Relaxed structures from a DFT study of an O vacancy near the interface of SiO2 on 4H-SiC(1-100)

They can include metastable forms and reference structures, such as a clean host or a free molecule. Learned potentials proposed many of the starting structures, and made any amorphous part.

A periodic cell (C80H4O68Si112), relaxed in r2SCAN:
264
Lattice="12.3112 0 0 0 10.0772 0 -0.1149 0.7693 25.09" pbc="T T T"
Si 4.529 5.233 0.203
Si 7.604 5.227 0.172
C 1.489 7.146 0.241
C 4.609 7.138 0.198
H 3.012 9.999 0.217
Si 10.725 5.143 0.269
Si 1.473 5.26 0.311
C 7.697 7.02 0.349
C 10.705 7.035 0.403
C 9.145 4.456 1.028
Si 9.146 2.583 1.093
Si 3.019 2.758 1.128
C 6.065 4.539 1.061
C 12.277 4.523 1.144
Si 6.195 7.657 1.106
Si -0.003 2.641 1.159
Si 6.097 2.686 1.171
C 3.022 4.642 1.194
Si 3.051 7.717 1.153
Si 9.139 7.655 1.226
Si 12.27 7.727 1.188
C 3.046 9.592 1.236
C 6.146 9.577 1.218
C 9.219 9.558 1.197
C 12.277 9.608 1.207
C 7.628 2.038 2.046
C 10.723 2.03 1.998
C 4.547 2.063 2.013
Si 7.696 0.147 2.072
Si 10.737 0.134 2.085
Si 1.502 0.164 2.084
Si 4.555 0.169 2.107
C 1.531 2.062 2.052
Si 9.17 5.15 2.868
Si 6.097 5.188 2.887
Si 12.265 5.172 2.932
C 3.039 7.103 2.94
C 6.098 7.083 2.925
C 12.28 7.07 2.949
Si 3.031 5.216 2.96
C 9.2 7.043 2.989
Si 1.505 2.68 3.828
Si 4.562 2.682 3.817
Si 7.649 2.668 3.814
Si 10.723 2.663 3.79
C 7.637 4.549 3.786
C 10.715 4.546 3.794
C 1.493 4.567 3.842
C 4.571 4.566 3.819
Si 1.499 7.712 3.84
Si 4.581 7.708 3.827
Si 7.652 7.682 3.827
Si 10.734 7.688 3.842
C 7.664 9.583 3.834
C 1.498 9.602 3.85
C 4.582 9.602 3.851
C 10.736 9.584 3.851
Si 3.032 0.157 4.733
Si 6.129 0.153 4.719
Si 12.268 0.151 4.73
C 6.11 2.046 4.689
C 9.194 2.042 4.701
C 12.262 2.048 4.695
C 3.035 2.051 4.714
Si 9.2 10.221 4.726
Si 1.49 5.198 5.62
Si 4.575 5.197 5.597
Si 7.653 5.193 5.577
Si 10.723 5.191 5.582
C 1.5 7.092 5.623
C 4.576 7.092 5.608
C 7.654 7.085 5.608
C 10.74 7.082 5.62
Si 3.031 2.68 6.484
Si 6.118 2.676 6.461
Si 9.201 2.676 6.482
Si 12.258 2.679 6.476
C 3.037 4.569 6.504
C 6.113 4.563 6.466
C 9.194 4.564 6.477
C 12.253 4.567 6.495
Si 3.042 7.713 6.506
Si 6.123 7.714 6.49
Si 9.198 7.711 6.496
Si 12.267 7.714 6.513
C 3.036 9.603 6.502
C 6.126 9.603 6.49
C 9.203 9.602 6.502
C 12.269 9.603 6.507
C 4.581 2.053 7.334
C 1.48 2.056 7.359
C 7.658 2.053 7.354
C 10.737 2.062 7.396
Si 1.492 10.239 7.386
Si 4.583 10.235 7.366
Si 7.666 10.236 7.378
Si 10.738 10.24 7.399
Si 6.114 5.201 8.238
Si 3.042 5.201 8.29
Si 9.199 5.205 8.262
Si 12.249 5.203 8.282
C 3.05 7.095 8.29
C 6.135 7.094 8.261
C 9.201 7.098 8.277
C 12.263 7.097 8.3
Si 1.474 2.679 9.131
Si 4.586 2.685 9.087
Si 7.657 2.687 9.124
C 7.647 4.575 9.102
C 4.59 9.596 9.132
Si 10.741 2.694 9.189
C 1.477 4.569 9.154
C 4.599 4.574 9.173
C 10.716 4.586 9.213
Si 1.502 7.724 9.165
Si 4.613 7.712 9.158
Si 7.667 7.727 9.165
Si 10.719 7.729 9.194
C 1.49 9.611 9.165
C 7.673 9.613 9.154
C 10.744 9.618 9.182
C 3.041 2.031 9.917
C 6.103 2.053 9.965
C 9.187 2.062 10.028
Si 3.052 10.21 10.014
Si 6.122 10.246 10.005
C -0.026 2.083 10.115
Si -0.036 10.257 10.089
Si 9.208 10.255 10.057
Si 1.474 5.223 10.921
Si 7.639 5.22 10.851
C 1.51 7.113 10.941
C 4.657 7.099 10.947
Si 4.64 5.206 10.989
Si 10.71 5.245 11.022
C 7.674 7.119 10.955
C 10.702 7.137 11.007
Si 3.028 2.687 11.615
Si 6.062 2.666 11.717
C 3.024 4.576 11.749
Si 9.202 2.675 11.8
C 9.114 4.55 11.779
Si 3.1 7.685 11.787
Si -0.036 7.758 11.813
C 3.067 9.556 11.796
C 6.131 9.663 11.774
Si -0.022 2.745 11.937
C 6.199 4.538 11.865
C -0.053 4.641 11.933
Si 6.168 7.789 11.852
Si 9.167 7.804 11.897
C -0.031 9.619 11.884
C 9.213 9.682 11.852
C 4.51 2.078 12.59
C 7.597 2.11 12.639
C 1.607 2.036 12.659
C 10.727 2.081 12.723
Si 1.559 10.208 12.684
Si 4.582 10.266 12.658
Si 7.641 10.323 12.683
Si 10.755 10.286 12.802
O 8.692 4.941 13.149
O 3.264 6.919 13.247
O -0.058 7.111 13.318
Si 7.15 4.445 13.532
Si 2.98 5.324 13.456
O 6.379 7.498 13.487
O 8.965 7.563 13.536
Si 0.077 5.512 13.612
H 10.655 2.473 13.748
O 7.303 2.832 13.893
O 2.128 2.498 13.962
Si 3.772 2.767 14.124
H 4.61 9.814 14.066
O 1.552 5.225 14.2
O 1.707 9.673 14.202
O 7.602 9.729 14.204
O 4.008 4.397 14.317
Si 7.65 8.101 14.365
O 10.822 9.84 14.381
O 11.359 5.14 14.793
O 6.658 5.131 14.878
O 4.241 2.094 15.491
Si 1.747 9.008 15.668
O 2.777 7.751 15.799
Si 11.185 9.446 15.916
O 7.645 7.859 15.969
O 0.225 8.542 15.991
O 11.045 3.136 16.395
Si 11.331 4.73 16.354
Si 6.119 5.202 16.398
O 5.093 6.462 16.454
O 9.948 8.726 16.631
O 2.27 10.167 16.686
O 11.524 0.659 16.815
Si 4.199 2.885 16.905
Si 4.004 7.57 16.86
O 5.487 3.831 16.98
O 2.952 3.911 17.017
O 0.447 4.983 17.123
O 10.122 5.491 17.086
O 4.604 9.09 17.103
O 7.425 5.314 17.294
Si 8.504 8.402 17.278
Si 11.713 2.099 17.441
O 0.953 2.48 17.703
Si 3.545 10.216 17.693
Si 1.551 3.987 17.8
O 4.135 1.633 17.938
Si 8.81 5.579 18.03
O 7.795 9.69 18.029
O 3.337 7.141 18.281
O 8.688 7.187 18.372
O 11.028 2.3 18.884
O 3.065 9.662 19.141
O 8.932 4.414 19.165
O 1.887 4.416 19.323
Si 8.125 10.275 19.549
Si 3.36 8.125 19.572
O 9.708 9.879 19.574
O 7.972 1.856 19.877
O 4.855 8.088 20.158
O 11.903 8.254 20.159
Si 8.656 3.35 20.385
Si 11.37 2.26 20.47
O 2.21 7.636 20.564
O 7.187 9.346 20.572
Si 10.895 9.468 20.6
Si 1.289 4.422 20.825
O 11.758 0.74 20.863
O 0.279 3.18 20.958
O 0.455 5.807 21.021
Si 0.686 7.411 21.038
O 10.011 2.844 21.126
O 6.777 6.626 21.115
Si 6.17 8.139 21.067
O 7.992 4.372 21.508
O 2.501 4.193 21.914
O 10.092 9.05 21.882
Si 7.699 5.839 22.216
O 8.743 7.067 22.589
O 0.563 7.962 22.551
O 5.641 8.346 22.594
Si 9.259 8.522 23.127
O 2.981 8.762 23.086
Si 2.763 4.506 23.481
Si 1.442 8.74 23.647
Si 4.496 8.773 23.632
O 8.404 9.952 23.557
O 7.203 5.441 23.714
O 0.97 10.313 23.738
O 4.843 10.429 23.718
O 4.106 5.415 23.764
O 10.722 0.938 23.897
O 1.467 5.401 23.895
H 10.704 5.564 23.923
O 10.507 8.335 24.158
Si 9.24 0.909 24.547
Si 12.166 1.048 24.597
O 2.896 3.248 24.559
O 8.856 2.51 24.735
O 5.917 2.665 24.738
Si 5.746 1.089 24.765
O 0.061 2.669 24.776

A periodic cell (C80H4O68Si112, charge +1, net moment 1 μB), relaxed in r2SCAN:
264
Lattice="12.3112 0 0 0 10.0772 0 -0.1149 0.7693 25.09" pbc="T T T"
Si 7.629 5.18 0.157
Si 4.534 5.271 0.168
C 7.768 7.095 0.2
C 1.505 7.183 0.233
C 4.62 7.187 0.153
H 3.038 10.034 0.172
Si 10.765 5.144 0.329
Si 1.491 5.291 0.307
C 10.752 7.038 0.367
C 6.09 4.586 1.045
Si 3.034 2.787 1.113
C 9.157 4.541 1.099
Si 6.167 7.744 1.071
Si 3.065 7.76 1.131
Si -0.001 2.659 1.15
Si 6.114 2.712 1.155
Si 9.177 2.699 1.213
C -0.002 4.54 1.167
C 3.045 4.676 1.181
Si 9.227 7.73 1.214
Si 12.296 7.756 1.18
C 3.055 9.631 1.194
C 6.177 9.634 1.192
C 9.189 9.628 1.196
C 12.252 9.639 1.187
Si 1.511 0.197 2.048
Si 4.577 0.212 2.046
C 1.538 2.088 2.025
C 4.565 2.104 1.993
C 10.742 2.08 2.043
Si 7.674 0.194 2.114
Si 10.752 0.19 2.096
C 7.64 2.085 2.069
Si 3.052 5.25 2.947
Si 6.118 5.216 2.882
Si 9.188 5.204 2.911
Si 12.291 5.201 2.945
C 3.062 7.139 2.915
C 6.154 7.114 2.861
C 12.294 7.102 2.937
C 9.213 7.1 2.953
Si 1.52 2.71 3.815
Si 4.578 2.713 3.804
Si 7.659 2.708 3.839
Si 10.745 2.704 3.827
C 1.518 4.598 3.836
C 4.592 4.601 3.802
C 7.652 4.592 3.796
C 10.733 4.588 3.805
Si 1.52 7.746 3.827
Si 4.605 7.749 3.792
Si 7.671 7.73 3.822
Si 10.758 7.727 3.839
C 1.508 9.635 3.819
C 4.603 9.64 3.808
C 7.675 9.621 3.85
C 10.74 9.619 3.845
Si 3.05 0.186 4.707
Si 6.13 0.188 4.719
Si 9.211 0.182 4.741
Si 12.288 0.185 4.724
C 3.05 2.081 4.695
C 6.118 2.081 4.69
C 9.207 2.079 4.712
C 12.285 2.082 4.699
Si 1.51 5.227 5.617
Si 4.592 5.227 5.588
Si 7.664 5.225 5.59
Si 10.74 5.224 5.596
C 1.516 7.121 5.604
C 4.602 7.124 5.572
C 7.671 7.117 5.59
C 10.751 7.115 5.606
Si 3.046 2.707 6.475
Si 6.127 2.705 6.466
Si 9.213 2.706 6.496
Si 12.278 2.708 6.484
C 3.056 4.596 6.492
C 6.124 4.592 6.463
C 9.208 4.595 6.479
C 12.271 4.596 6.492
Si -0.027 7.742 6.505
Si 3.061 7.742 6.487
Si 6.136 7.745 6.48
Si 9.212 7.743 6.495
C -0.029 9.631 6.493
C 3.05 9.631 6.479
C 6.135 9.632 6.481
C 9.217 9.631 6.502
C 4.591 2.079 7.327
C 1.498 2.081 7.354
C 7.668 2.08 7.353
C 10.753 2.089 7.394
Si 1.508 10.264 7.379
Si 4.591 10.261 7.361
Si 7.675 10.264 7.378
Si 10.754 10.267 7.401
Si 6.124 5.225 8.239
C 6.146 7.117 8.244
Si 3.056 5.224 8.286
Si 9.211 5.229 8.268
Si 12.263 5.227 8.284
C -0.036 7.12 8.286
C 3.063 7.118 8.269
C 9.213 7.122 8.267
Si 1.488 2.699 9.132
Si 4.595 2.706 9.086
Si 7.666 2.709 9.128
C 1.491 4.589 9.149
C 7.658 4.596 9.098
Si 4.623 7.733 9.147
C 4.598 9.617 9.123
C 7.682 9.634 9.146
Si 10.753 2.715 9.191
C 4.609 4.595 9.167
C 10.729 4.606 9.21
Si 1.515 7.744 9.157
Si 7.677 7.749 9.156
Si 10.733 7.75 9.188
C 1.503 9.631 9.154
C 10.758 9.639 9.175
C 3.053 2.049 9.915
C 6.111 2.071 9.961
C 9.198 2.081 10.024
Si 3.061 10.228 10.013
Si 6.13 10.265 10.001
C -0.014 2.1 10.11
Si -0.022 10.273 10.088
Si 9.218 10.275 10.053
Si 1.484 5.237 10.922
Si 7.648 5.236 10.85
C 1.519 7.128 10.932
C 4.665 7.114 10.931
C 7.682 7.134 10.938
Si 4.649 5.221 10.987
Si 10.72 5.26 11.024
C 10.713 7.152 10.995
Si 3.037 2.701 11.616
Si 6.068 2.677 11.719
C 3.034 4.589 11.747
Si 9.211 2.687 11.801
C 9.122 4.563 11.778
Si 3.111 7.699 11.78
Si -0.029 7.767 11.813
Si 6.174 7.802 11.835
C 3.074 9.569 11.795
C 6.139 9.676 11.766
C 9.221 9.695 11.84
Si -0.014 2.757 11.933
C 6.207 4.551 11.86
C -0.044 4.652 11.93
Si 9.176 7.818 11.88
C -0.02 9.629 11.882
C 4.516 2.09 12.593
C 7.604 2.117 12.636
C 1.612 2.05 12.651
C 10.736 2.089 12.72
Si 1.567 10.223 12.69
Si 4.592 10.276 12.658
Si 7.649 10.329 12.68
Si 10.761 10.293 12.795
O 8.698 4.946 13.149
O 3.282 6.926 13.233
O 12.242 7.109 13.315
Si 7.154 4.45 13.529
Si 2.99 5.335 13.457
O 6.381 7.492 13.462
O 8.973 7.561 13.511
Si 0.08 5.51 13.619
H 10.666 2.48 13.745
O 7.307 2.837 13.889
O 2.123 2.522 13.952
Si 3.767 2.773 14.13
H 4.625 9.817 14.061
O 1.561 5.246 14.199
O 1.716 9.713 14.219
O 7.608 9.717 14.193
O 4.007 4.402 14.328
Si 7.653 8.087 14.339
O 10.819 9.825 14.366
O 11.373 5.095 14.798
O 6.649 5.128 14.87
O 4.204 2.074 15.493
O 2.788 7.742 15.74
Si 1.753 8.999 15.664
O 7.644 7.808 15.933
Si 11.183 9.412 15.895
O 0.229 8.518 15.966
Si 11.328 4.693 16.364
Si 6.106 5.165 16.389
O 11.01 3.107 16.455
O 5.072 6.414 16.463
O 9.948 8.681 16.607
O 2.273 10.105 16.744
O 11.512 0.621 16.799
Si 3.98 7.53 16.831
Si 4.195 2.842 16.92
O 5.486 3.786 16.965
O 2.953 3.867 17.081
O 0.445 4.942 17.128
O 10.12 5.47 17.089
O 4.615 9.029 17.105
Si 8.498 8.355 17.237
O 7.415 5.274 17.284
Si 11.694 2.043 17.464
O 0.931 2.435 17.714
Si 3.576 10.158 17.719
Si 1.53 3.939 17.822
O 4.163 1.579 17.942
Si 8.797 5.548 18.015
O 7.763 9.646 17.954
O 3.237 7.104 18.217
O 8.668 7.156 18.353
O 11.026 2.151 18.928
O 8.903 4.382 19.164
O 3.161 9.604 19.19
O 1.807 4.353 19.362
Si 3.311 8.025 19.547
Si 8.014 10.217 19.481
O 9.586 9.8 19.61
O 7.89 1.797 19.786
O 4.795 7.793 20.144
Si 8.572 3.258 20.311
O 11.665 8.155 20.373
Si 11.287 2.17 20.524
O 2.069 7.617 20.476
O 7.01 9.331 20.471
Si 10.665 9.395 20.736
Si 1.208 4.346 20.857
O 11.543 0.65 21.043
O 0.207 3.085 21.014
Si 6.107 8.069 21.031
O 9.909 2.79 21.108
O 0.384 5.737 21.07
Si 0.598 7.344 21.073
O 6.933 6.675 21.19
O 7.8 4.187 21.447
O 2.445 4.149 21.929
O 9.653 9.048 21.954
Si 7.786 5.665 22.139
O 9.198 6.488 22.389
O 5.519 8.311 22.523
O 0.618 7.898 22.585
Si 9.352 7.96 23.071
O 2.958 8.96 23.111
Si 2.749 4.508 23.473
Si 1.423 8.786 23.639
Si 4.493 8.88 23.599
O 4.101 5.42 23.747
O 7.275 5.492 23.689
O 0.809 10.312 23.682
O 5.019 10.468 23.704
O 10.53 0.875 23.904
O 1.465 5.418 23.901
O 7.988 8.399 23.931
H 10.716 5.503 24.007
O 10.633 8.157 24.049
Si 12.036 1.045 24.565
Si 6.079 1.119 24.645
O 2.878 3.26 24.556
Si 9.133 1.175 24.65
O 5.999 2.724 24.736
O -0.072 2.665 24.756
O 8.999 2.787 24.787

A periodic cell (C80H4O68Si112), relaxed in r2SCAN:
264
Lattice="12.3112 0 0 0 10.0772 0 -0.1149 0.7693 25.09" pbc="T T T"
Si 7.631 5.179 0.179
Si 4.542 5.284 0.173
C 7.77 7.089 0.21
C 1.504 7.198 0.24
C 4.627 7.2 0.157
H 3.051 10.036 0.167
Si 10.754 5.148 0.348
Si 1.488 5.303 0.308
C 10.748 7.041 0.376
Si 6.12 2.688 1.134
Si 3.035 2.788 1.115
C 9.155 4.544 1.125
C 6.089 4.58 1.051
Si 3.071 7.77 1.129
Si 6.176 7.774 1.075
Si 9.178 2.695 1.226
Si 12.29 2.653 1.15
C -0.005 4.542 1.17
C 3.044 4.684 1.18
Si 9.221 7.761 1.215
Si 12.288 7.768 1.184
C 3.056 9.639 1.192
C 6.194 9.65 1.19
C 9.184 9.645 1.22
C 12.226 9.644 1.193
Si 1.501 0.201 2.03
Si 4.608 0.21 2.014
C 1.531 2.093 2.019
C 4.564 2.108 1.993
Si 7.672 0.185 2.136
Si 10.72 0.189 2.102
C 7.64 2.085 2.091
C 10.74 2.085 2.07
Si 6.119 5.216 2.879
Si 9.185 5.211 2.918
Si 12.288 5.205 2.946
Si 3.053 5.255 2.945
C 3.063 7.144 2.918
C 6.157 7.115 2.867
C 12.291 7.106 2.943
C 9.213 7.105 2.959
Si 1.517 2.71 3.809
Si 4.579 2.712 3.794
Si 7.657 2.708 3.842
Si 10.743 2.706 3.834
C 1.517 4.6 3.839
C 4.591 4.602 3.805
C 7.651 4.595 3.808
C 10.733 4.593 3.817
Si 7.671 7.735 3.826
Si 10.754 7.735 3.842
Si 1.519 7.752 3.822
Si 4.609 7.757 3.787
C 1.504 9.64 3.815
C 4.602 9.646 3.803
C 7.674 9.622 3.88
C 10.74 9.625 3.862
Si 3.052 0.188 4.695
Si 6.125 0.19 4.721
Si 12.286 0.188 4.723
C 3.049 2.084 4.694
C 6.114 2.083 4.698
C 9.206 2.082 4.727
C 12.286 2.086 4.708
Si 9.211 0.184 4.75
Si 1.509 5.23 5.615
Si 4.592 5.23 5.584
Si 7.663 5.228 5.592
Si 10.74 5.228 5.598
C 1.515 7.125 5.607
C 4.602 7.127 5.576
C 7.671 7.119 5.601
C 10.75 7.118 5.615
Si 3.045 2.709 6.47
Si 6.124 2.707 6.465
Si 9.212 2.709 6.499
Si 12.279 2.71 6.484
C 3.055 4.599 6.495
C 6.122 4.595 6.47
C 9.208 4.598 6.488
C 12.271 4.6 6.499
Si -0.027 7.746 6.505
Si 3.061 7.746 6.484
Si 6.135 7.748 6.481
Si 9.211 7.746 6.499
C -0.027 9.634 6.5
C 3.049 9.635 6.479
C 6.131 9.635 6.492
C 9.217 9.634 6.517
C 4.588 2.081 7.332
C 1.499 2.084 7.36
C 7.665 2.083 7.36
C 10.754 2.091 7.402
Si 1.509 10.266 7.377
Si 4.588 10.263 7.361
Si 7.672 10.266 7.381
Si 10.755 10.269 7.403
Si 6.123 5.228 8.239
Si 3.055 5.226 8.284
Si 9.21 5.231 8.269
Si 12.263 5.229 8.284
C -0.036 7.123 8.292
C 3.063 7.121 8.273
C 6.145 7.12 8.251
C 9.213 7.124 8.276
Si 1.488 2.702 9.131
Si 4.593 2.708 9.086
Si 7.664 2.711 9.129
C 7.657 4.598 9.104
Si 4.622 7.736 9.148
C 4.595 9.62 9.129
Si 10.753 2.717 9.192
C 1.491 4.592 9.154
C 4.608 4.597 9.172
C 10.729 4.609 9.216
Si 1.515 7.747 9.158
Si 7.676 7.751 9.159
Si 10.732 7.752 9.191
C 1.503 9.634 9.16
C 7.68 9.637 9.154
C 10.758 9.641 9.183
C 3.052 2.051 9.92
C 6.11 2.074 9.966
C 9.197 2.083 10.029
Si 3.06 10.231 10.015
Si 6.128 10.267 10.003
C -0.013 2.102 10.115
Si -0.022 10.275 10.091
Si 9.217 10.277 10.055
Si 1.484 5.239 10.923
Si 7.648 5.238 10.852
C 1.519 7.13 10.937
C 4.664 7.117 10.936
C 7.681 7.137 10.945
Si 4.648 5.224 10.987
Si 10.72 5.262 11.025
C 10.713 7.155 11.002
Si 3.036 2.704 11.617
Si 6.067 2.68 11.72
Si 9.21 2.69 11.802
C 3.034 4.591 11.751
C 9.122 4.566 11.781
Si 3.11 7.701 11.782
Si -0.029 7.769 11.817
Si 6.173 7.805 11.839
C 3.073 9.572 11.801
C 6.137 9.678 11.771
C 9.221 9.697 11.847
Si -0.015 2.759 11.933
C 6.207 4.553 11.864
C -0.045 4.654 11.934
Si 9.176 7.82 11.885
C -0.02 9.631 11.888
C 4.515 2.093 12.597
C 7.604 2.12 12.639
C 1.611 2.055 12.654
C 10.735 2.092 12.724
Si 1.566 10.228 12.692
Si 4.59 10.279 12.661
Si 7.648 10.332 12.682
Si 10.761 10.296 12.799
O 8.699 4.948 13.154
O 3.281 6.928 13.236
O 12.243 7.111 13.321
Si 7.155 4.452 13.529
Si 2.989 5.337 13.458
O 6.381 7.497 13.47
O 8.973 7.566 13.519
Si 0.081 5.512 13.621
H 10.666 2.484 13.749
O 7.308 2.839 13.892
O 2.122 2.525 13.956
Si 3.766 2.777 14.13
H 4.623 9.824 14.066
O 1.562 5.249 14.203
O 1.711 9.73 14.226
O 7.608 9.723 14.199
O 4.006 4.405 14.331
Si 7.653 8.093 14.346
O 10.818 9.832 14.373
O 11.376 5.096 14.804
O 6.652 5.129 14.872
O 4.203 2.079 15.495
O 2.79 7.753 15.726
Si 1.752 9.007 15.666
O 7.646 7.816 15.941
Si 11.183 9.416 15.901
O 0.23 8.522 15.968
Si 11.328 4.691 16.369
Si 6.105 5.171 16.389
O 11.015 3.103 16.456
O 5.071 6.42 16.451
O 9.95 8.681 16.612
O 11.514 0.622 16.809
Si 3.981 7.538 16.818
O 2.272 10.106 16.753
Si 4.194 2.847 16.921
O 5.483 3.793 16.965
O 2.95 3.871 17.082
O 0.443 4.942 17.135
O 10.116 5.461 17.092
O 4.618 9.037 17.087
Si 8.501 8.355 17.249
O 7.411 5.282 17.286
Si 11.697 2.044 17.474
O 0.935 2.437 17.717
Si 3.583 10.16 17.719
Si 1.531 3.942 17.832
O 4.165 1.583 17.94
Si 8.794 5.542 18.024
O 7.77 9.642 17.974
O 3.229 7.113 18.196
O 8.675 7.151 18.358
O 11.032 2.159 18.935
O 8.894 4.372 19.163
O 3.185 9.6 19.19
O 1.815 4.356 19.366
Si 3.344 8.018 19.537
Si 8.027 10.206 19.508
O 9.604 9.796 19.617
O 7.899 1.789 19.8
O 4.849 7.775 20.068
Si 8.569 3.256 20.327
O 11.717 8.178 20.374
Si 11.291 2.18 20.536
O 2.12 7.607 20.483
O 7.024 9.321 20.493
Si 10.687 9.394 20.748
Si 1.218 4.359 20.869
O 11.548 0.662 21.048
O 0.21 3.103 21.011
Si 6.107 8.054 21.038
O 9.915 2.804 21.112
O 0.404 5.756 21.068
Si 0.642 7.361 21.085
O 6.943 6.668 21.204
O 7.794 4.184 21.451
O 2.452 4.159 21.934
O 9.677 9.011 21.945
Si 7.796 5.66 22.158
O 9.219 6.466 22.373
O 5.428 8.261 22.485
O 0.688 7.917 22.586
Si 9.366 7.936 23.076
O 2.97 9.112 23.186
Si 2.752 4.516 23.485
Si 4.529 8.948 23.618
O 7.292 5.495 23.703
Si 1.427 8.845 23.663
O 0.702 10.318 23.681
O 5.215 10.445 23.699
O 4.103 5.426 23.752
O 10.395 0.864 23.925
O 1.464 5.427 23.9
O 7.994 8.352 23.917
H 10.695 5.499 24.028
O 10.652 8.131 24.047
Si 11.905 1.038 24.563
Si 6.38 1.1 24.581
Si 8.922 1.181 24.619
O 2.865 3.266 24.557
O 6.041 2.708 24.747
O 12.171 2.657 24.759
O 9.011 2.821 24.814
